Relaxed point defects in DyPdZn (P-62m)

Each is one defect in a periodic cell, named by the atoms that it adds and removes. Nearby atoms may have rearranged, and its site needn't be the most stable one. Unless it was free, the lattice is the bulk crystal's, which may come from another functional.

One interstitial H atom (Dy6HPd6Zn6), relaxed in r2SCAN with the lattice free:
19
Lattice="-3.5938 -6.2246 0 7.1875 0 0 0 0 7.8398" pbc="T T T"
Pd 3.597 -2.08 1.923
Zn 1.819 -6.222 1.971
Zn -2.696 -4.693 1.971
Pd 0.003 -4.154 1.984
Zn 0.886 -1.548 1.971
Dy 2.17 -3.667 3.917
Dy 5.685 -2.521 3.917
Dy 2.935 -0.051 3.917
Pd 0.003 -0.005 3.917
Pd 0.003 -4.155 5.85
Zn 1.819 -6.222 5.862
Zn -2.696 -4.693 5.862
Pd 3.597 -2.08 5.91
Zn 0.886 -1.548 5.862
Dy -0.697 -6.188 7.837
Dy 2.113 -3.744 7.837
Dy -1.408 -2.532 7.837
H 3.597 -2.08 7.837
Pd 0.003 -0.005 7.837
